Relaxed structures from a DFT study of SiH2(NHtBu)2 adsorbed on hydroxylated anatase TiO2(001), with 4.7 terminal OH per nm²

They can include metastable forms and reference structures, such as a clean host or a free molecule. Learned potentials proposed many of the starting structures, and made any amorphous part.

A slab (C8H46N2O156SiTi72), relaxed in r2SCAN+rVV10 with the first 126 atoms held:
285
Lattice="16.0162 0 0 0 16.0162 0 0 0 36" pbc="T T F"
H 9.958 5.551 5
H 1.95 13.559 5
H 14.754 0.463 5.51
H 6.746 8.471 5.51
H 10.25 1.409 5.616
H 2.242 9.417 5.616
O 10.219 4.954 5.709
H 6.497 6.484 5.725
O 2.211 12.962 5.709
H 14.505 14.492 5.725
H 12.298 1.502 5.768
O 13.131 2.053 5.821
H 9.249 3.735 5.76
O 5.84 5.739 5.788
O 7.384 7.803 5.818
H 4.29 9.51 5.768
O 5.123 10.061 5.821
H 1.241 11.743 5.76
O 13.848 13.747 5.788
O 15.392 15.811 5.818
O 10.915 0.749 5.883
O 8.667 2.93 5.881
O 2.907 8.757 5.883
O 0.658 10.938 5.881
O 6.492 1.167 6.598
O 1.571 1.506 6.622
O 3.839 3.863 6.621
O 14.852 4.218 6.598
O 1.2 6.479 6.627
O 14.5 9.176 6.598
O 9.579 9.515 6.622
O 11.848 11.871 6.621
O 6.844 12.226 6.598
O 9.208 14.487 6.627
O 12.167 6.858 6.658
O 4.159 14.866 6.658
Ti 13.693 2.987 7.22
Ti 5.073 5.052 7.205
Ti 11.011 5.653 7.233
Ti 5.685 10.995 7.22
Ti 13.081 13.06 7.205
Ti 3.003 13.661 7.233
Ti 0.365 0.361 7.269
Ti 7.715 2.343 7.252
Ti 2.356 7.69 7.28
Ti 8.373 8.369 7.269
Ti 15.723 10.351 7.252
Ti 10.364 15.698 7.28
Ti 5.368 0.027 7.417
Ti 2.706 2.705 7.414
Ti 0.011 5.345 7.405
Ti 13.376 8.035 7.417
Ti 10.714 10.713 7.414
Ti 8.019 13.353 7.405
O 12.133 4.129 7.643
O 9.47 6.822 7.65
O 4.125 12.137 7.643
O 1.462 14.83 7.65
O 6.531 3.824 7.693
O 3.888 6.589 7.657
O 14.539 11.832 7.693
O 11.896 14.597 7.657
O 9.057 1.023 7.778
O 4.028 1.355 7.785
O 14.994 1.624 7.752
O 1.326 3.99 7.78
O 14.694 6.686 7.775
O 1.049 9.031 7.778
O 12.036 9.363 7.785
O 6.986 9.632 7.752
O 9.335 11.998 7.78
O 6.686 14.694 7.775
O 0.06 0.046 9.237
O 10.711 0.019 9.233
O 8.052 2.701 9.218
O 13.377 2.707 9.204
O 5.367 5.364 9.187
O 10.733 5.395 9.197
O 2.703 8.027 9.233
O 8.069 8.054 9.237
O 0.044 10.709 9.218
O 5.369 10.715 9.204
O 2.725 13.403 9.197
O 13.375 13.373 9.187
O 5.392 0.047 9.333
O 2.711 2.708 9.337
O 0.035 5.372 9.328
O 13.4 8.055 9.333
O 10.719 10.716 9.337
O 8.043 13.38 9.328
Ti 6.707 4.029 9.633
Ti 12.032 4.013 9.639
Ti 4.057 6.707 9.639
Ti 9.362 6.693 9.65
Ti 4.024 12.021 9.639
Ti 14.715 12.037 9.633
Ti 1.354 14.701 9.65
Ti 12.065 14.715 9.639
Ti 4.034 1.363 9.728
Ti 9.363 1.35 9.663
Ti 14.718 1.375 9.658
Ti 1.37 4.038 9.727
Ti 14.708 6.693 9.728
Ti 1.355 9.358 9.663
Ti 6.71 9.383 9.658
Ti 12.042 9.371 9.728
Ti 9.378 12.046 9.727
Ti 6.7 14.701 9.728
O 2.705 0.021 10.096
O 8.034 0.018 10.125
O 13.389 0.027 10.058
O 0.03 2.708 10.119
O 5.373 2.7 10.103
O 10.705 2.7 10.059
O 2.707 5.369 10.093
O 8.041 5.367 10.06
O 13.372 5.361 10.093
O 0.026 8.026 10.125
O 5.381 8.035 10.058
O 10.713 8.029 10.096
O 2.697 10.708 10.059
O 8.038 10.716 10.119
O 13.381 10.708 10.103
O 0.033 13.375 10.06
O 5.364 13.369 10.093
O 10.715 13.377 10.093
O 12.059 4.013 11.6
O 9.359 6.696 11.635
O 4.042 12.03 11.603
O 1.356 14.706 11.636
O 4.043 1.357 11.687
O 9.386 1.364 11.693
O 14.706 1.355 11.658
O 1.366 4.029 11.669
O 6.727 4.018 11.679
O 4.038 6.711 11.674
O 14.703 6.7 11.7
O 1.36 9.389 11.692
O 6.699 9.361 11.652
O 12.039 9.373 11.69
O 9.38 12.026 11.671
O 14.717 12.049 11.682
O 6.704 14.699 11.699
O 12.067 14.701 11.672
Ti 2.695 0.014 12.028
Ti 0.024 2.686 12.039
Ti 13.372 5.353 12.028
Ti 10.688 8.025 12.031
Ti 8.03 10.683 12.043
Ti 5.366 13.361 12.03
Ti 13.366 0.018 12.101
Ti 8.059 0.054 12.125
Ti 5.393 2.711 12.126
Ti 10.723 2.709 12.074
Ti 2.718 5.371 12.094
Ti 8.015 5.365 12.104
Ti 5.376 8.016 12.116
Ti 0.05 8.065 12.124
Ti 2.723 10.707 12.075
Ti 13.39 10.719 12.129
Ti 0.025 13.359 12.093
Ti 10.718 13.372 12.096
O 1.379 1.371 12.428
O 14.707 4.019 12.435
O 12.026 6.68 12.418
O 9.354 9.348 12.441
O 6.694 12.021 12.436
O 4.026 14.694 12.421
O 12.055 1.345 12.539
O 9.396 4.037 12.502
O 4.06 4.052 12.539
O 1.356 6.704 12.528
O 6.691 6.676 12.537
O 4.023 9.367 12.526
O 1.379 12.069 12.507
O 9.376 14.707 12.533
O 6.714 1.351 12.577
O 14.714 9.369 12.58
O 12.059 12.053 12.551
O 14.75 14.739 12.55
O 2.7 0.022 13.974
O 0.035 2.691 13.995
O 11.046 3.028 13.957
O 2.406 5.085 13.989
O 13.335 5.318 13.978
O 10.699 8.021 13.98
O 8.03 10.689 13.999
O 3.006 11.035 13.968
O 10.402 13.076 13.992
O 5.329 13.333 13.979
O 13.479 0.117 14.109
O 5.198 2.541 14.07
O 8.229 5.497 14.07
O 15.966 7.916 14.122
O 5.533 8.228 14.06
O 13.191 10.544 14.08
O 0.164 13.481 14.093
O 7.953 15.909 14.12
Ti 1.385 1.372 14.344
Ti 12.048 6.698 14.334
Ti 4.043 14.711 14.343
Ti 14.699 4.013 14.354
Ti 9.359 9.351 14.377
Ti 6.69 12.024 14.356
Ti 12.346 1.686 14.507
Ti 3.72 3.729 14.514
Ti 9.728 4.36 14.454
Ti 1.038 6.367 14.478
Ti 4.345 9.709 14.492
Ti 11.692 11.709 14.519
Ti 1.71 12.378 14.463
Ti 9.044 14.371 14.483
Ti 15.013 15.023 14.503
Ti 6.4 1.066 14.563
Ti 7.003 6.996 14.57
Ti 14.408 9.075 14.559
O 0.199 0.164 15.095
O 15.834 5.216 15.123
O 13.224 7.834 15.123
O 7.829 13.215 15.133
O 2.842 13.587 15.145
O 5.207 15.848 15.132
O 2.534 2.501 15.155
O 13.581 2.828 15.164
O 10.869 5.568 15.151
O 10.518 10.49 15.177
O 5.562 10.865 15.183
O 8.238 8.215 15.26
O 9.197 3.273 15.843
H 10.831 0.284 15.947
O 11.331 1.151 15.873
O 4.334 4.681 15.872
H 5.145 5.293 15.94
O 6.292 6.28 15.933
O 2.11 6.905 15.891
H 2.843 8.277 15.925
O 3.368 9.131 15.865
O 1.143 11.33 15.874
O 12.271 12.646 15.914
O 10.112 14.913 15.893
O 7.069 1.812 16.008
H 7.823 2.459 16.038
H 9.852 2.569 16.032
O 15.056 9.818 16.023
H 15.807 10.468 16.05
H 13.072 13.24 15.99
O 14.312 14.198 16.017
H 2.799 6.247 16.098
H 1.806 10.655 16.111
H 10.786 14.251 16.13
H 14.945 13.822 16.639
H 10.509 7.694 16.829
H 11.883 8.745 17.125
H 9.228 5.583 17.217
H 8.113 8.004 17.247
H 6.112 9.454 17.22
H 6.99 6.89 17.378
H 11.918 5.701 17.576
C 11.008 8.297 17.596
H 5.075 8.128 17.751
H 13.287 6.783 17.877
H 10.342 9.105 17.906
N 7.674 7.425 17.98
C 5.747 8.915 18.096
C 12.392 6.343 18.323
Si 8.902 6.165 18.527
H 8.178 10.053 18.53
H 5.17 9.615 18.701
C 11.424 7.436 18.784
C 6.899 8.346 18.913
H 12.697 5.719 19.166
H 8.152 5.257 19.412
N 10.206 6.827 19.376
H 12.983 8.775 19.448
C 7.831 9.456 19.377
H 5.796 6.672 19.747
C 12.082 8.308 19.848
H 8.698 9.055 19.903
C 6.38 7.53 20.087
H 7.289 10.121 20.05
H 11.402 9.096 20.179
H 10.35 6.502 20.322
H 7.192 7.172 20.723
H 12.371 7.71 20.716
H 5.73 8.159 20.696

A slab (C8H46N2O156SiTi72), relaxed in r2SCAN+rVV10 with the first 126 atoms held:
285
Lattice="16.0162 0 0 0 16.0162 0 0 0 36" pbc="T T F"
H 9.958 5.551 5
H 1.95 13.559 5
H 14.754 0.463 5.51
H 6.746 8.471 5.51
H 10.25 1.409 5.616
H 2.242 9.417 5.616
O 10.219 4.954 5.709
H 6.497 6.484 5.725
O 2.211 12.962 5.709
H 14.505 14.492 5.725
H 12.298 1.502 5.768
O 13.131 2.053 5.821
H 9.249 3.735 5.76
O 5.84 5.739 5.788
O 7.384 7.803 5.818
H 4.29 9.51 5.768
O 5.123 10.061 5.821
H 1.241 11.743 5.76
O 13.848 13.747 5.788
O 15.392 15.811 5.818
O 10.915 0.749 5.883
O 8.667 2.93 5.881
O 2.907 8.757 5.883
O 0.658 10.938 5.881
O 6.492 1.167 6.598
O 1.571 1.506 6.622
O 3.839 3.863 6.621
O 14.852 4.218 6.598
O 1.2 6.479 6.627
O 14.5 9.176 6.598
O 9.579 9.515 6.622
O 11.848 11.871 6.621
O 6.844 12.226 6.598
O 9.208 14.487 6.627
O 12.167 6.858 6.658
O 4.159 14.866 6.658
Ti 13.693 2.987 7.22
Ti 5.073 5.052 7.205
Ti 11.011 5.653 7.233
Ti 5.685 10.995 7.22
Ti 13.081 13.06 7.205
Ti 3.003 13.661 7.233
Ti 0.365 0.361 7.269
Ti 7.715 2.343 7.252
Ti 2.356 7.69 7.28
Ti 8.373 8.369 7.269
Ti 15.723 10.351 7.252
Ti 10.364 15.698 7.28
Ti 5.368 0.027 7.417
Ti 2.706 2.705 7.414
Ti 0.011 5.345 7.405
Ti 13.376 8.035 7.417
Ti 10.714 10.713 7.414
Ti 8.019 13.353 7.405
O 12.133 4.129 7.643
O 9.47 6.822 7.65
O 4.125 12.137 7.643
O 1.462 14.83 7.65
O 6.531 3.824 7.693
O 3.888 6.589 7.657
O 14.539 11.832 7.693
O 11.896 14.597 7.657
O 9.057 1.023 7.778
O 4.028 1.355 7.785
O 14.994 1.624 7.752
O 1.326 3.99 7.78
O 14.694 6.686 7.775
O 1.049 9.031 7.778
O 12.036 9.363 7.785
O 6.986 9.632 7.752
O 9.335 11.998 7.78
O 6.686 14.694 7.775
O 0.06 0.046 9.237
O 10.711 0.019 9.233
O 8.052 2.701 9.218
O 13.377 2.707 9.204
O 5.367 5.364 9.187
O 10.733 5.395 9.197
O 2.703 8.027 9.233
O 8.069 8.054 9.237
O 0.044 10.709 9.218
O 5.369 10.715 9.204
O 2.725 13.403 9.197
O 13.375 13.373 9.187
O 5.392 0.047 9.333
O 2.711 2.708 9.337
O 0.035 5.372 9.328
O 13.4 8.055 9.333
O 10.719 10.716 9.337
O 8.043 13.38 9.328
Ti 6.707 4.029 9.633
Ti 12.032 4.013 9.639
Ti 4.057 6.707 9.639
Ti 9.362 6.693 9.65
Ti 4.024 12.021 9.639
Ti 14.715 12.037 9.633
Ti 1.354 14.701 9.65
Ti 12.065 14.715 9.639
Ti 4.034 1.363 9.728
Ti 9.363 1.35 9.663
Ti 14.718 1.375 9.658
Ti 1.37 4.038 9.727
Ti 14.708 6.693 9.728
Ti 1.355 9.358 9.663
Ti 6.71 9.383 9.658
Ti 12.042 9.371 9.728
Ti 9.378 12.046 9.727
Ti 6.7 14.701 9.728
O 2.705 0.021 10.096
O 8.034 0.018 10.125
O 13.389 0.027 10.058
O 0.03 2.708 10.119
O 5.373 2.7 10.103
O 10.705 2.7 10.059
O 2.707 5.369 10.093
O 8.041 5.367 10.06
O 13.372 5.361 10.093
O 0.026 8.026 10.125
O 5.381 8.035 10.058
O 10.713 8.029 10.096
O 2.697 10.708 10.059
O 8.038 10.716 10.119
O 13.381 10.708 10.103
O 0.033 13.375 10.06
O 5.364 13.369 10.093
O 10.715 13.377 10.093
O 12.057 4.01 11.614
O 9.363 6.692 11.643
O 4.06 12.012 11.615
O 4.074 1.32 11.675
O 9.402 1.356 11.696
O 14.712 1.351 11.666
O 1.375 4.024 11.68
O 6.694 4.057 11.682
O 4.056 6.692 11.677
O 14.708 6.697 11.706
O 1.376 9.369 11.696
O 6.684 9.376 11.665
O 12.046 9.372 11.696
O 9.363 12.047 11.671
O 14.705 12.055 11.678
O 1.353 14.708 11.651
O 6.667 14.74 11.704
O 12.057 14.711 11.677
Ti 2.688 0.017 12.008
Ti 0.022 2.688 12.026
Ti 13.373 5.352 12.017
Ti 10.704 8.023 12.014
Ti 2.728 10.686 12.049
Ti 8.033 10.694 12.025
Ti 5.37 13.349 12.009
Ti 8.089 0.033 12.084
Ti 13.367 0.023 12.081
Ti 5.372 2.728 12.07
Ti 10.739 2.7 12.071
Ti 2.697 5.391 12.076
Ti 8.04 5.356 12.078
Ti 5.367 8.025 12.083
Ti 0.03 8.069 12.11
Ti 13.388 10.72 12.116
Ti 0.01 13.358 12.059
Ti 10.726 13.369 12.076
O 1.386 1.359 12.442
O 14.712 4.013 12.44
O 12.036 6.683 12.418
O 9.376 9.377 12.424
O 3.974 14.638 12.435
O 4.051 4.036 12.539
O 9.397 4.056 12.509
O 1.357 6.696 12.539
O 4.043 9.35 12.543
O 1.368 12.04 12.474
O 6.699 12.047 12.451
O 9.37 14.727 12.546
O 14.746 14.737 12.543
O 6.795 1.447 12.571
O 12.07 1.355 12.555
O 6.748 6.738 12.552
O 14.715 9.377 12.585
O 12.046 12.061 12.552
O 2.811 0.097 14.012
O 5.049 2.366 14.025
O 0.053 2.69 14.012
O 10.979 2.974 13.992
O 2.427 5.092 14.023
O 13.328 5.311 13.988
O 10.691 8.014 13.975
O 8.032 10.694 14.003
O 2.987 11.006 13.964
O 10.36 13.06 13.987
O 5.374 13.41 14.026
O 13.484 0.1 14.134
O 8.138 5.431 14.11
O 15.949 7.91 14.127
O 5.452 8.112 14.123
O 13.199 10.572 14.09
O 0.123 13.426 14.083
O 7.851 15.854 14.132
Ti 1.362 1.363 14.34
Ti 14.689 4.014 14.345
Ti 12.041 6.694 14.325
Ti 9.378 9.355 14.329
Ti 3.992 14.654 14.303
Ti 6.454 1.135 14.423
Ti 6.705 12.01 14.354
Ti 1.65 12.315 14.386
Ti 12.335 1.673 14.519
Ti 3.66 3.695 14.454
Ti 9.703 4.353 14.451
Ti 1.014 6.382 14.472
Ti 6.986 7.003 14.49
Ti 4.322 9.679 14.501
Ti 11.69 11.718 14.51
Ti 9.032 14.334 14.482
Ti 14.993 15.005 14.474
Ti 14.388 9.081 14.56
O 2.776 13.595 15.045
O 0.243 0.118 15.07
O 15.838 5.207 15.117
O 10.83 5.556 15.117
O 13.199 7.841 15.112
O 8.188 8.153 15.085
O 10.525 10.484 15.149
O 5.542 10.852 15.139
O 13.575 2.817 15.151
O 7.816 13.198 15.184
O 2.524 2.47 15.257
O 5.214 15.886 15.375
O 7.064 2.01 15.823
O 4.458 4.474 15.829
O 1.137 11.307 15.849
O 11.371 1.128 15.924
H 7.932 2.569 15.931
O 9.161 3.307 15.924
H 5.2 5.158 15.92
O 2.058 6.958 15.904
O 3.33 9.181 15.903
O 12.205 12.703 15.908
O 10.079 14.909 15.889
H 10.84 0.284 15.971
O 6.292 6.194 16.043
H 2.792 8.337 15.963
O 15.046 9.804 16.03
H 1.799 10.613 16.047
H 13.011 13.287 15.974
O 14.346 14.122 15.985
H 9.852 2.654 16.147
H 2.755 6.324 16.129
H 15.804 10.441 16.054
H 10.763 14.247 16.113
H 14.95 13.464 16.35
H 3.646 1.769 16.566
H 6.973 5.84 16.626
H 4.34 12.109 16.816
H 5.133 2.24 17
Si 5.135 15.911 17.019
N 4.389 1.581 17.276
H 3.182 14.656 17.272
H 2.793 12.377 17.63
N 4.136 14.701 17.614
H 6.451 15.954 17.648
H 6.456 13.286 17.685
H 2.945 3.806 17.849
C 3.87 12.276 17.785
H 1.813 1.558 18.064
H 4.591 4.04 18.44
H 4.041 11.392 18.401
C 4.438 13.514 18.47
C 3.851 2.005 18.648
C 3.653 3.514 18.624
C 5.944 13.364 18.648
H 2.623 0.231 18.93
C 2.513 1.311 18.867
H 6.147 12.45 19.207
H 6.377 14.197 19.206
H 5.847 2.079 19.5
H 3.262 3.831 19.592
C 4.879 1.615 19.7
H 2.682 13.817 19.71
H 5.014 0.533 19.754
H 2.081 1.666 19.803
C 3.761 13.698 19.829
H 4.15 14.574 20.352
H 3.934 12.823 20.458
H 4.537 1.955 20.678

The free adsorbate (C8H22N2Si), relaxed in r2SCAN+rVV10:
33
C8H22N2Si
Si -0.455 -0.466 0.052
H -0.527 -0.95 1.463
H -1.531 -1.188 -0.682
C -1.78 3.255 -0.939
C -1.878 2.043 -0.011
C -3.123 1.234 -0.361
C -1.968 2.519 1.444
N -0.68 1.217 -0.207
H -2.64 3.916 -0.812
H -0.877 3.831 -0.722
H -1.736 2.932 -1.98
H -3.248 0.382 0.312
H -4.01 1.863 -0.269
H -3.068 0.857 -1.382
H -2.847 3.148 1.602
H -1.083 3.101 1.711
H -2.029 1.665 2.122
H 0.163 1.75 -0.03
C 2.477 -1.692 1.353
C 2.026 -1.885 -0.095
C 1.304 -3.23 -0.238
C 3.247 -1.862 -1.01
N 1.15 -0.764 -0.489
H 3.008 -0.745 1.459
H 1.622 -1.682 2.031
H 3.142 -2.503 1.659
H 0.427 -3.266 0.413
H 0.969 -3.376 -1.267
H 1.958 -4.061 0.036
H 3.766 -0.906 -0.929
H 2.951 -2.01 -2.053
H 3.944 -2.657 -0.743
H 1.328 -0.468 -1.439
